Relaxed crystal structures

SrCaCr(PO4)2 (P-1), relaxed in r2SCAN+U:
{"group": "P-1", "cell": {"a": 5.871, "b": 6.677, "c": 9.322, "alpha": 107.83, "beta": 105.43, "gamma": 95.33}, "sites": [["Sr", "2i", 0.1939, 0.1989, 0.4257], ["Ca", "2i", 0.4665, 0.5813, 0.8282], ["Cr", "2i", 0.1373, 0.8469, 0.037], ["P", "2i", 0.131, 0.5914, 0.2738], ["P", "2i", 0.3623, 0.0273, 0.7886], ["O", "2i", 0.1086, 0.4063, 0.117], ["O", "2i", 0.0703, 0.4552, 0.658], ["O", "2i", 0.186, 0.9081, 0.8465], ["O", "2i", 0.1184, 0.8, 0.2374], ["O", "2i", 0.2413, 1.0032, 0.6181], ["O", "2i", 0.381, 0.5931, 0.3827], ["O", "2i", 0.4152, 0.0883, 0.1961], ["O", "2i", 0.4594, 0.2632, 0.8994]]}

LiMgCr(PO4)2 (Cm), relaxed in r2SCAN+U:
{"group": "Cm", "cell": {"a": 7.985, "b": 5.267, "c": 6.224, "beta": 89.26}, "sites": [["Li", "2a", 0.675, 0, 0.26], ["Mg", "2a", 0.0023, 0, 0.5121], ["Cr", "2a", 0.0036, 0, -0.0041], ["P", "2a", 0.3469, 0, 0.2392], ["P", "2a", 0.6486, 0, 0.7598], ["O", "2a", 0.2428, 0, 0.038], ["O", "2a", 0.2436, 0, 0.4406], ["O", "2a", 0.758, 0, 0.9609], ["O", "2a", 0.7508, 0, 0.553], ["O", "4b", 0.469, 0.2369, 0.237], ["O", "4b", 0.5347, 0.2408, 0.7651]]}

LiNiCr(PO4)2 (Cm), relaxed in r2SCAN+U:
{"group": "Cm", "cell": {"a": 7.979, "b": 5.263, "c": 6.175, "beta": 89.22}, "sites": [["Li", "2a", 0.675, 0, 0.26], ["Ni", "2a", 0.0026, 0, 0.5105], ["Cr", "2a", 0.0036, 0, -0.0029], ["P", "2a", 0.3469, 0, 0.2464], ["P", "2a", 0.6494, 0, 0.7587], ["O", "2a", 0.242, 0, 0.0446], ["O", "2a", 0.2468, 0, 0.4523], ["O", "2a", 0.7583, 0, 0.9614], ["O", "2a", 0.7515, 0, 0.5504], ["O", "4b", 0.47, 0.2366, 0.2401], ["O", "4b", 0.5347, 0.2408, 0.7654]]}

LiBeCr(PO4)2 (P3), relaxed in r2SCAN+U:
{"group": "P3", "cell": {"a": 4.772, "c": 6.636}, "sites": [["Cr", "1a", 0, 0, 0], ["P", "1b", "1/3", "2/3", 0.269], ["O", "1b", "1/3", "2/3", 0.4884], ["Li", "1b", "1/3", "2/3", 0.7498], ["Be", "1c", "2/3", "1/3", 0.2816], ["O", "1c", "2/3", "1/3", 0.517], ["P", "1c", "2/3", "1/3", 0.7436], ["O", "3d", 0.3533, 0.3689, 0.1824], ["O", "3d", 0.6996, 0.6502, 0.8279]]}

LiZnCr(PO4)2 (P3), relaxed in r2SCAN+U:
{"group": "P3", "cell": {"a": 4.877, "c": 7.091}, "sites": [["Cr", "1a", 0, 0, 0], ["P", "1b", "1/3", "2/3", 0.251], ["O", "1b", "1/3", "2/3", 0.4595], ["Li", "1b", "1/3", "2/3", 0.72], ["Zn", "1c", "2/3", "1/3", 0.3035], ["O", "1c", "2/3", "1/3", 0.5633], ["P", "1c", "2/3", "1/3", 0.7746], ["O", "3d", 0.3132, 0.3568, 0.1734], ["O", "3d", 0.6911, 0.6447, 0.8467]]}

NaNiCr(PO4)2 (Cm), relaxed in r2SCAN+U:
{"group": "Cm", "cell": {"a": 8.114, "b": 5.214, "c": 6.613, "beta": 87.28}, "sites": [["Na", "2a", 0.7, 0, 0.258], ["Ni", "2a", 0.0187, 0, 0.5143], ["Cr", "2a", 0.0136, 0, -0.0191], ["P", "2a", 0.3494, 0, 0.2182], ["P", "2a", 0.6716, 0, 0.7529], ["O", "2a", 0.2451, 0, 0.0344], ["O", "2a", 0.2473, 0, 0.4146], ["O", "2a", 0.7761, 0, 0.9375], ["O", "2a", 0.7798, 0, 0.5608], ["O", "4b", 0.4647, 0.2424, 0.2127], ["O", "4b", 0.5573, 0.2426, 0.7568]]}

LiNiCr(PO4)2 (Pmma), relaxed in r2SCAN+U:
{"group": "Pmma", "cell": {"a": 6.224, "b": 5.25, "c": 7.99}, "sites": [["Ni", "2a", 0, 0, 0], ["Cr", "2d", 0, 0.5, 0.5], ["Li", "2e", 0.25, 0, 0.704], ["P", "2e", 0.25, 0, 0.351], ["P", "2f", 0.25, 0.5, 0.8469], ["O", "4i", 0.0461, 0, 0.2529], ["O", "4j", 0.0485, 0.5, 0.7361], ["O", "4k", 0.25, 0.2392, 0.4759], ["O", "4k", 0.25, 0.7451, 0.9537]]}

LiNiCr(PO4)2 (Pc), relaxed in r2SCAN+U:
{"group": "Pc", "cell": {"a": 5.744, "b": 4.714, "c": 9.922, "beta": 89.13}, "sites": [["Li", "2a", 0, 0.7439, 0], ["Ni", "2a", 0.229, 0.7225, 0.2734], ["Cr", "2a", 0.7214, 0.7754, 0.7294], ["P", "2a", 0.2258, 0.1684, 0.093], ["P", "2a", 0.7226, 0.343, 0.9078], ["O", "2a", 0.2155, 0.4878, 0.1042], ["O", "2a", 0.7315, 0.0235, 0.8907], ["O", "2a", 0.2209, 0.9362, 0.4483], ["O", "2a", 0.7287, 0.5683, 0.5556], ["O", "2a", 0.0106, 0.0162, 0.1658], ["O", "2a", 0.4335, 0.0339, 0.1708], ["O", "2a", 0.9318, 0.5041, 0.8359], ["O", "2a", 0.521, 0.4881, 0.8305]]}

LiNiCr(PO4)2 (Pmn21), relaxed in r2SCAN+U:
{"group": "Pmn2_1", "cell": {"a": 5.263, "b": 6.164, "c": 7.982}, "sites": [["Li", "2a", 0, -0.0071, 0.675], ["Ni", "2a", 0, 0.257, 0.0027], ["Cr", "2a", 0, 0.744, 0.0051], ["P", "2a", 0, 1.0139, 0.3471], ["P", "2a", 0, 0.4879, 0.651], ["O", "2a", 0, 0.8073, 0.2444], ["O", "2a", 0, 0.2158, 0.2446], ["O", "2a", 0, 0.6955, 0.7573], ["O", "2a", 0, 0.2835, 0.7558], ["O", "4b", 0.2365, 0.0118, 0.4702], ["O", "4b", 0.2407, 0.4888, 0.5362]]}
